Computed properties of La2IrRh2Hg (C2/m)

La2IrRh2Hg was built from La2Rh3Zn (R-3m; itself a constructed crystal) by replacing Zn by Hg, then replacing 33.3% of the Rh by Ir in an ordered pattern.

How was it computed?
Our DFT code relaxed the cell in r2SCAN, with our DFT code's soft PAW datasets, plane waves to 500 eV, Gaussian smearing of 0.1 eV. A copy was also relaxed with the hybrid HSE06 (our DFT code), PBEsol (our DFT code) and the machine-learned potential PET-MAD-S 1.6.

Computing times, on virtual CPUs of a shared Intel Xeon server
Method | k-points | One run
r2SCAN (our DFT code) | 8×8×8 | 3.4 min on 1 CPU
r2SCAN (VASP) | 8×8×8 | not given
PBEsol (our DFT code) | 8×8×8 | 96 s on 1 CPU
OFR2 (VASP) | 8×8×8 | not given
r2SCAN+SOC (our DFT code) | 8×8×8 | 3.9 min on 2 CPUs
HSE06 (our DFT code) | 7×7×7 | 2.8 min on 6 CPUs
HSE12s (our DFT code) | 7×7×7 | 2.7 min on 6 CPUs
PET-MAD-S 1.6 | n/a | under 1 s on 1 CPU
PBEsol+DMFT (w2dynamics) | 8×8×8 | not given
One run is the wall time to compute the 6-atom cell from scratch, at fixed geometry with those k-points, plus any analysis of its bands, orbitals and charges, which differs between methods. DMFT's k-points and times are for primitive cells, which can have fewer atoms, and one run covers its bands and all the iterations of its loop.

HSE06 tends to make a metal's bands too wide and its moments too large, so a GGA is often nearer to measurement. The density of states is a broadened average over interpolated bands, and can be 20% or more from the value at the Fermi level itself.

Where are the atoms?
The crystal is monoclinic (C2/m). Its primitive cell in JSON:
{"lattice_angstrom": [[2.8329, 1.6122, 4.339], [-2.8329, 1.6122, 4.339], [0.0, -3.292, 4.3641]], "species": ["Hg", "Ir", "Rh", "Rh", "La", "La"], "fractional": [[0.0, 0.0, 0.0], [0.0, 0.0, 0.5], [0.5, 0.0, 0.0], [0.0, 0.5, 0.0], [0.374, 0.374, 0.3751], [0.626, 0.626, 0.6249]]}

What does the calculation predict?
Method | Formation energy (eV/atom) | Volume per atom (Å³) | Bulk modulus (GPa) | Density of states within 0.4 eV of E_F (states/eV per atom)
r2SCAN | −0.589 | 20.13 | n/a | 0.63
HSE06 | −0.651 | 20.01 | n/a | 0.51
PBEsol | −0.544 | 19.52 | n/a | 0.68
PET-MAD-S 1.6 | −0.607 | 20.16 | 121 | n/a

It has no band gap in r2SCAN. It has none in HSE06 or HSE12s either. Dynamical mean-field theory (PBEsol+DMFT in w2dynamics; U = 4.5 eV and J = 0.67 eV on Rh d; no 4f states) describes the paramagnet at 600 K. Such results depend on U and J. The paramagnet is a Fermi liquid. It has a mass enhancement of 1.1 and no large unscreened d moment.

What is known of its stability?
At 0 K, PBEsol finds no imaginary vibration at the zone centre.